Relaxed structures: R-3m Sr3P2O8(01-12) on Ia-3 Lu2O3(110)

2 cells of Sr3P2O8(01-12) on 1 of Lu2O3(110), with [2-201] along [1-1-1]; the film is strained by −0.4% and −4.5% in the plane and +2.0% along its normal. The learned potential PET-MAD placed the film on the substrate, for up to three pairs of terminations. DFT then relaxed up to 6 Å on each side of the interface, with the rest of the substrate held and the rest of the film rigid, and the same atoms of each slab alone.

The strained slab of R-3m Sr3P2O8(01-12) alone (80 O, 20 P and 30 Sr atoms), relaxed in r2SCAN+rVV10:
130
Lattice="8.8676 0 0 -2.9559 8.3605 0 0 0 34.56" pbc="T T F"
O 8.044 0.953 6.671
O 2.122 5.063 6.717
Sr 0.066 3.325 7.134
Sr 3.049 7.491 7.132
O -1.522 8.235 7.2
O 4.253 3.801 7.372
P 0.086 0.314 7.741
P 2.97 4.454 7.848
O 5.176 7.533 8.419
O 2.07 3.455 8.646
O -0.452 5.17 8.637
O 5.506 0.949 8.664
O 6.99 3.023 8.696
O 1.072 7.219 8.671
Sr 2.968 1.111 8.825
O 0.388 1.365 8.867
Sr 5.893 5.215 8.878
O 3.37 5.579 8.864
P 6.077 2.098 9.501
P 0.14 6.311 9.473
O 4.934 2.915 10.131
O -0.997 7.145 10.085
Sr -0.025 3.286 10.51
Sr 2.902 7.452 10.533
O 6.922 1.455 10.644
O 0.976 5.667 10.626
O 2.113 1.805 11.102
O 5.054 5.995 11.108
Sr 0.189 0.019 11.193
Sr 3.136 4.184 11.213
O 4.107 0.343 11.603
O 7.052 4.535 11.58
P 2.978 1.167 12.223
P 5.929 5.353 12.222
O -0.308 1.971 12.911
O 1.168 3.979 12.928
O 2.647 6.151 12.911
O 4.124 8.159 12.928
Sr 6.06 2.126 13.003
Sr 0.148 6.306 13.003
O 2.087 0.27 13.087
O 3.56 2.28 13.102
O 5.043 4.45 13.087
O 6.516 6.46 13.102
P 0.27 3.085 13.797
P 3.226 7.265 13.797
O -0.861 3.913 14.408
O 2.095 8.094 14.408
Sr 0.111 0.057 14.764
Sr 3.067 4.237 14.764
O 1.133 2.444 14.912
O 4.089 6.624 14.912
O 5.208 2.757 15.386
O -0.704 6.937 15.386
Sr 3.273 0.965 15.536
Sr 6.229 5.145 15.536
O 7.203 1.29 15.896
O 1.291 5.47 15.896
P 6.069 2.118 16.505
P 0.157 6.298 16.505
O 1.298 0.752 17.215
O 2.777 2.925 17.198
O 4.254 4.933 17.215
O 5.733 7.105 17.198
Sr 0.277 3.079 17.29
Sr 3.233 7.259 17.29
O 5.173 1.223 17.375
O 6.645 3.233 17.389
O -0.739 5.404 17.375
O 0.733 7.414 17.389
P 3.356 4.038 18.084
P -2.556 8.218 18.084
O 8.136 0.686 18.696
O 2.224 4.867 18.696
Sr 3.197 1.01 19.052
Sr 6.153 5.191 19.052
O 4.218 3.397 19.2
O -1.693 7.577 19.2
O -0.575 3.71 19.673
O 2.381 7.891 19.673
Sr 6.359 1.918 19.824
Sr 0.447 6.098 19.824
O 1.421 2.243 20.184
O 4.377 6.424 20.184
P 0.287 3.071 20.792
P 3.243 7.252 20.792
O 4.383 1.706 21.503
O 5.862 3.878 21.485
O -1.528 5.886 21.503
O -0.049 8.058 21.485
Sr 3.363 4.032 21.578
Sr -2.549 8.213 21.578
O 6.775 0.007 21.677
O -0.609 2.177 21.662
O 0.863 4.187 21.677
O 2.346 6.357 21.662
P 3.485 0.811 22.372
P 6.441 4.992 22.372
O 2.352 1.625 22.992
O 5.308 5.805 22.992
Sr 6.283 1.96 23.387
Sr 0.371 6.14 23.387
O 4.361 0.182 23.49
O 7.317 4.363 23.49
O 8.39 0.442 23.953
O 2.478 4.622 23.953
Sr 0.571 2.857 24.069
Sr 3.527 7.038 24.069
O 4.522 3.245 24.478
O -1.39 7.426 24.478
P 3.361 4.037 25.102
P -2.551 8.217 25.102
O 7.521 2.63 25.735
O 1.609 6.81 25.735
Sr 3.406 0.741 25.756
Sr 6.362 4.921 25.756
O 0.959 1.026 25.915
O 2.474 3.101 25.932
O 3.915 5.207 25.915
O 5.43 7.281 25.932
O 5.885 0.767 26.04
O -0.027 4.947 26.04
P 6.605 1.929 26.798
P 0.693 6.109 26.798
O 5.644 2.989 27.305
O -0.267 7.169 27.305
Sr 0.575 2.966 27.448
Sr 3.53 7.146 27.448
O 7.481 1.295 27.9
O 1.569 5.475 27.9

The interface (40 Lu, 140 O, 20 P and 30 Sr atoms), relaxed in r2SCAN+rVV10:
230
Lattice="8.8676 0 0 -2.9559 8.3605 0 0 0 53.76" pbc="T T F"
O 4.967 0.748 7.111
O 5.231 7.742 7.112
Lu 1.667 4.94 7.184
O 3.803 4.956 7.189
O -0.438 5.33 7.279
Lu 4.214 2.812 7.376
Lu -1.708 7.018 7.397
O 1.951 2.932 7.453
O 6.278 3.157 7.504
Lu 7.052 1.133 7.556
Lu 4.241 6.384 8.69
O -0.742 8.266 8.721
Lu -1.437 4.136 8.941
O 1.949 6.173 8.851
O -0.464 2.188 9.006
Lu 1.444 8.334 9.025
O 6.373 6.112 9.119
Lu 1.635 1.945 9.323
O 6.568 0.085 9.382
O 3.904 2.103 9.366
O 6.369 3.146 10.732
O 3.954 5.439 10.704
Lu -1.287 7.152 10.684
O -0.446 5.077 10.825
Lu 7.564 1.327 10.895
Lu 1.678 5.506 10.917
O 1.973 3.367 10.985
O 0.82 0.745 11.081
Lu 4.249 3.291 11.133
O 0.807 7.6 11.068
O 3.788 8.356 12.406
Lu 7.194 4.319 12.486
O -2.252 6.504 12.491
O 3.659 1.77 12.641
Lu 1.478 2.09 12.726
Lu 4.434 6.27 12.726
O -0.704 2.41 12.811
O 5.079 4.185 13.046
O 2.252 6.037 12.961
Lu 1.674 8.222 12.966
Lu 7.586 0.906 14.296
O 2.123 3.41 14.372
O -0.832 4.946 14.38
O 0.971 0.819 14.457
Lu 4.238 2.858 14.536
Lu -1.674 7.038 14.536
O 0.449 7.459 14.615
O 5.463 1.048 14.7
O 4.941 7.134 14.692
Lu 1.282 5.364 14.776
O 5.208 4.094 16.026
O 7.896 2.046 16.111
Lu 1.282 2.229 16.106
Lu 4.434 0 16.346
Lu -1.478 4.18 16.346
O 2.507 6.411 16.261
O 3.405 1.95 16.431
Lu 4.63 6.132 16.586
O -1.985 6.315 16.581
O 0.703 4.267 16.666
Lu 4.63 2.997 17.916
O 0.971 1.226 18
O 0.449 7.312 17.992
O 5.463 0.901 18.077
Lu 7.586 1.322 18.156
Lu 1.674 5.503 18.156
O 4.941 7.541 18.235
O 6.744 3.414 18.312
O 3.788 4.951 18.32
Lu -1.674 7.454 18.396
O 0.836 4.177 19.643
Lu 4.223 0.148 19.699
O 3.636 2.329 19.706
O 6.615 5.97 19.915
Lu 1.472 2.085 19.969
Lu 4.435 6.271 19.995
O 2.26 6.603 20.028
Lu -1.262 4.049 20.143
O 8.169 1.857 20.169
O 2.109 0 20.349
O 5.079 0.811 21.533
Lu 1.728 5.106 21.529
O 3.932 5.024 21.726
O 5.051 7.555 21.704
Lu 4.238 2.887 21.766
O 6.364 3.266 21.779
O 2.033 2.954 21.923
O -0.437 5.262 21.929
Lu -1.731 7.05 21.875
Lu 7.223 1.166 22.03
O 1.977 6.293 23.232
O -0.341 2.276 23.294
Lu -1.433 4.131 23.329
Lu 1.465 8.325 23.368
Lu 4.155 6.511 23.488
O -0.782 8.277 23.455
O 6.291 5.929 23.706
O 6.509 0.209 23.843
Lu 1.718 1.976 23.766
O 3.959 2.153 23.811
O -0.929 4.105 25.437
Sr -0.726 6.623 25.4
Sr 5.646 1.893 25.649
O 1.495 7.909 25.566
O 1.235 2.839 25.752
O 3.572 6.397 25.807
P -0.117 3.225 26.417
P 2.488 7.224 26.528
O 7.919 1.995 26.8
O 5.296 3.8 27.268
O 6.692 5.929 27.336
O -0.807 8.123 27.318
O 3.723 1.769 27.38
O 3.143 8.337 27.398
Sr 2.772 4.077 27.452
O 1.69 6.322 27.481
Sr 5.595 8.12 27.605
O 0.201 4.036 27.673
P 5.796 4.968 28.118
P 2.787 0.862 28.175
O 4.601 5.769 28.682
O 1.662 1.676 28.82
Sr -0.304 6.156 29.047
Sr 5.573 1.968 29.147
O 3.65 0.183 29.289
O 6.624 4.359 29.289
O 7.705 0.532 29.78
O 1.868 4.673 29.765
Sr -0.068 2.928 29.939
Sr 2.831 7.043 29.889
O -2.124 7.418 30.197
O 3.861 3.215 30.285
P 2.72 4.037 30.885
P 5.647 8.237 30.879
O 5.335 0.666 31.573
O 6.811 2.674 31.591
O -0.577 4.846 31.573
O 0.9 6.854 31.591
Sr 2.835 0.821 31.666
Sr 5.791 5.001 31.666
O 0.335 0.975 31.765
O 1.819 3.145 31.75
O 3.291 5.155 31.765
O 4.775 7.325 31.75
P 5.914 1.78 32.459
P 0.002 5.96 32.459
O 4.782 2.608 33.071
O -1.13 6.789 33.071
Sr -0.157 2.932 33.427
Sr 2.799 7.113 33.427
O 6.776 1.139 33.575
O 0.864 5.319 33.575
O 1.983 1.452 34.049
O 4.939 5.632 34.049
Sr 3.005 3.84 34.199
Sr 5.961 8.02 34.199
O 6.934 4.165 34.559
O 1.023 8.345 34.559
P 2.845 0.813 35.167
P 5.8 4.993 35.167
O -0.448 1.62 35.861
O 1.029 3.628 35.878
O 2.508 5.8 35.861
O 3.985 7.808 35.878
Sr 5.921 1.774 35.953
O 4.904 4.099 36.038
Sr 0.009 5.954 35.953
O -1.008 8.279 36.038
O 3.421 1.929 36.052
O 6.377 6.109 36.052
P 0.131 2.733 36.747
P 3.087 6.913 36.747
O -1 3.562 37.359
O 1.956 7.742 37.359
Sr 2.928 3.886 37.715
Sr 5.884 8.066 37.715
O 0.994 2.092 37.862
O 3.95 6.272 37.862
O 5.069 2.405 38.336
O -0.843 6.586 38.336
Sr 3.134 0.613 38.486
Sr 6.09 4.794 38.486
O 7.064 0.938 38.847
O 1.152 5.119 38.847
P 5.93 1.767 39.455
P 0.018 5.947 39.455
O 2.638 2.573 40.148
O 5.594 6.753 40.148
O 1.159 0.401 40.166
Sr 0.138 2.728 40.24
O 4.115 4.581 40.166
Sr 3.094 6.908 40.24
O 5.034 0.872 40.325
O 6.506 2.882 40.34
O -0.878 5.052 40.325
O 0.594 7.062 40.34
P 3.217 3.687 41.034
P -2.695 7.867 41.034
O 7.995 0.32 41.654
O 2.083 4.5 41.654
Sr 3.059 0.655 42.05
Sr 6.015 4.835 42.05
O 4.093 3.058 42.153
O -1.819 7.238 42.153
O -0.746 3.317 42.616
O 2.21 7.497 42.616
Sr 6.214 1.552 42.732
Sr 0.303 5.733 42.732
O 1.297 1.94 43.141
O 4.253 6.121 43.141
P 0.136 2.732 43.765
P 3.092 6.912 43.765
O 4.296 1.325 44.397
Sr 3.137 3.616 44.419
O -1.615 5.505 44.397
Sr 6.093 7.796 44.419
O 8.117 1.796 44.594
O 0.69 3.902 44.578
O 2.205 5.976 44.594
O 3.646 8.082 44.578
O 5.616 3.642 44.703
O -0.296 7.822 44.703
P 3.38 0.624 45.461
P 6.336 4.805 45.461
O 2.42 1.684 45.967
O 5.376 5.864 45.967
Sr 6.218 1.661 46.111
Sr 0.306 5.841 46.111
O 7.212 4.17 46.562
O 1.3 8.35 46.562
